Relaxed structures from a DFT study of a single Ir adatom on Ir(111) with Zn in a quarter of its top layer

They can include metastable forms and reference structures, such as a clean host or a free molecule. Learned potentials proposed many of the starting structures, and made any amorphous part.

A clean slab (Ir60Zn4), relaxed in r2SCAN+rVV10 with the first 32 atoms held:
64
Lattice="10.8442 0 0 5.4221 9.3913 0 0 0 22.1" pbc="T T F"
Ir 1.355 0.783 2
Ir 4.067 0.783 2
Ir 6.778 0.783 2
Ir 9.489 0.783 2
Ir 2.711 3.13 2
Ir 5.422 3.13 2
Ir 8.133 3.13 2
Ir 10.844 3.13 2
Ir 4.067 5.478 2
Ir 6.778 5.478 2
Ir 9.489 5.478 2
Ir 12.2 5.478 2
Ir 5.422 7.826 2
Ir 8.133 7.826 2
Ir 10.844 7.826 2
Ir 13.555 7.826 2
Ir 2.711 1.565 4.214
Ir 5.422 1.565 4.214
Ir 8.133 1.565 4.214
Ir 10.844 1.565 4.214
Ir 4.067 3.913 4.214
Ir 6.778 3.913 4.214
Ir 9.489 3.913 4.214
Ir 12.2 3.913 4.214
Ir 5.422 6.261 4.214
Ir 8.133 6.261 4.214
Ir 10.844 6.261 4.214
Ir 13.555 6.261 4.214
Ir 6.778 8.609 4.214
Ir 9.489 8.609 4.214
Ir 12.2 8.609 4.214
Ir 14.911 8.609 4.214
Ir 0.003 0.002 6.392
Ir 2.708 0.002 6.392
Ir 5.425 0.002 6.392
Ir 8.13 0.002 6.392
Ir 1.355 2.344 6.392
Ir 4.067 2.348 6.41
Ir 6.778 2.344 6.392
Ir 9.489 2.348 6.41
Ir 2.714 4.698 6.392
Ir 5.419 4.698 6.392
Ir 8.136 4.698 6.392
Ir 10.841 4.698 6.392
Ir 4.067 7.04 6.392
Ir 6.778 7.043 6.41
Ir 9.489 7.04 6.392
Ir 12.2 7.043 6.41
Ir 4.067 0.783 8.555
Ir 9.489 0.783 8.555
Ir 2.711 3.13 8.555
Ir 5.422 3.13 8.555
Ir 8.133 3.13 8.555
Ir 10.844 3.13 8.555
Ir 6.778 5.479 8.555
Ir 12.2 5.479 8.555
Ir 5.422 7.826 8.555
Ir 8.133 7.826 8.555
Ir 10.845 7.826 8.555
Ir 13.555 7.826 8.555
Zn 1.355 0.783 8.79
Zn 6.778 0.783 8.79
Zn 4.067 5.478 8.79
Zn 9.489 5.478 8.79

A clean slab (Ir60Zn4), relaxed in PBEsol with the first 32 atoms held:
64
Lattice="10.834 0 0 5.417 9.3825 0 0 0 22.0792" pbc="T T F"
Ir 1.354 0.782 1.998
Ir 4.063 0.782 1.998
Ir 6.771 0.782 1.998
Ir 9.48 0.782 1.998
Ir 2.708 3.127 1.998
Ir 5.417 3.127 1.998
Ir 8.126 3.127 1.998
Ir 10.834 3.127 1.998
Ir 4.063 5.473 1.998
Ir 6.771 5.473 1.998
Ir 9.48 5.473 1.998
Ir 12.188 5.473 1.998
Ir 5.417 7.819 1.998
Ir 8.126 7.819 1.998
Ir 10.834 7.819 1.998
Ir 13.543 7.819 1.998
Ir 2.708 1.564 4.21
Ir 5.417 1.564 4.21
Ir 8.126 1.564 4.21
Ir 10.834 1.564 4.21
Ir 4.063 3.909 4.21
Ir 6.771 3.909 4.21
Ir 9.48 3.909 4.21
Ir 12.188 3.909 4.21
Ir 5.417 6.255 4.21
Ir 8.126 6.255 4.21
Ir 10.834 6.255 4.21
Ir 13.543 6.255 4.21
Ir 6.771 8.601 4.21
Ir 9.48 8.601 4.21
Ir 12.188 8.601 4.21
Ir 14.897 8.601 4.21
Ir 0.003 0.002 6.386
Ir 2.705 0.002 6.386
Ir 5.42 0.002 6.386
Ir 8.122 0.002 6.386
Ir 1.354 2.342 6.386
Ir 4.063 2.346 6.404
Ir 6.771 2.342 6.386
Ir 9.48 2.346 6.404
Ir 2.712 4.693 6.386
Ir 5.413 4.693 6.386
Ir 8.129 4.693 6.386
Ir 10.831 4.693 6.386
Ir 4.063 7.033 6.386
Ir 6.771 7.037 6.404
Ir 9.48 7.033 6.386
Ir 12.188 7.037 6.404
Ir 4.063 0.782 8.544
Ir 9.48 0.782 8.544
Ir 2.709 3.127 8.544
Ir 5.417 3.127 8.544
Ir 8.126 3.127 8.544
Ir 10.834 3.127 8.544
Ir 6.771 5.473 8.544
Ir 12.188 5.473 8.544
Ir 5.417 7.819 8.544
Ir 8.125 7.819 8.544
Ir 10.834 7.819 8.544
Ir 13.542 7.819 8.544
Zn 1.354 0.782 8.781
Zn 6.771 0.782 8.781
Zn 4.063 5.473 8.781
Zn 9.48 5.473 8.781

A clean slab (Ir60Zn4), relaxed in RPBE with the first 32 atoms held:
64
Lattice="10.9924 0 0 5.4962 9.5197 0 0 0 22.4021" pbc="T T F"
Ir 1.374 0.793 2.027
Ir 4.122 0.793 2.027
Ir 6.87 0.793 2.027
Ir 9.618 0.793 2.027
Ir 2.748 3.173 2.027
Ir 5.496 3.173 2.027
Ir 8.244 3.173 2.027
Ir 10.992 3.173 2.027
Ir 4.122 5.553 2.027
Ir 6.87 5.553 2.027
Ir 9.618 5.553 2.027
Ir 12.366 5.553 2.027
Ir 5.496 7.933 2.027
Ir 8.244 7.933 2.027
Ir 10.992 7.933 2.027
Ir 13.741 7.933 2.027
Ir 2.748 1.587 4.271
Ir 5.496 1.587 4.271
Ir 8.244 1.587 4.271
Ir 10.992 1.587 4.271
Ir 4.122 3.967 4.271
Ir 6.87 3.967 4.271
Ir 9.618 3.967 4.271
Ir 12.367 3.967 4.271
Ir 5.496 6.346 4.271
Ir 8.244 6.346 4.271
Ir 10.992 6.346 4.271
Ir 13.741 6.346 4.271
Ir 6.87 8.726 4.271
Ir 9.618 8.726 4.271
Ir 12.366 8.726 4.271
Ir 15.115 8.726 4.271
Ir 0.004 0.002 6.476
Ir 2.744 0.002 6.476
Ir 5.5 0.002 6.476
Ir 8.241 0.002 6.476
Ir 1.374 2.376 6.476
Ir 4.122 2.38 6.496
Ir 6.87 2.376 6.476
Ir 9.618 2.38 6.496
Ir 2.752 4.762 6.476
Ir 5.493 4.762 6.476
Ir 8.248 4.762 6.476
Ir 10.989 4.762 6.476
Ir 4.122 7.136 6.476
Ir 6.87 7.14 6.496
Ir 9.618 7.136 6.476
Ir 12.367 7.14 6.496
Ir 4.122 0.793 8.668
Ir 9.618 0.793 8.668
Ir 2.748 3.174 8.668
Ir 5.497 3.174 8.668
Ir 8.244 3.174 8.668
Ir 10.993 3.174 8.668
Ir 6.87 5.553 8.668
Ir 12.366 5.553 8.668
Ir 5.496 7.933 8.668
Ir 8.245 7.933 8.668
Ir 10.992 7.933 8.668
Ir 13.741 7.933 8.668
Zn 1.374 0.793 8.962
Zn 6.87 0.793 8.962
Zn 4.122 5.553 8.962
Zn 9.618 5.553 8.962
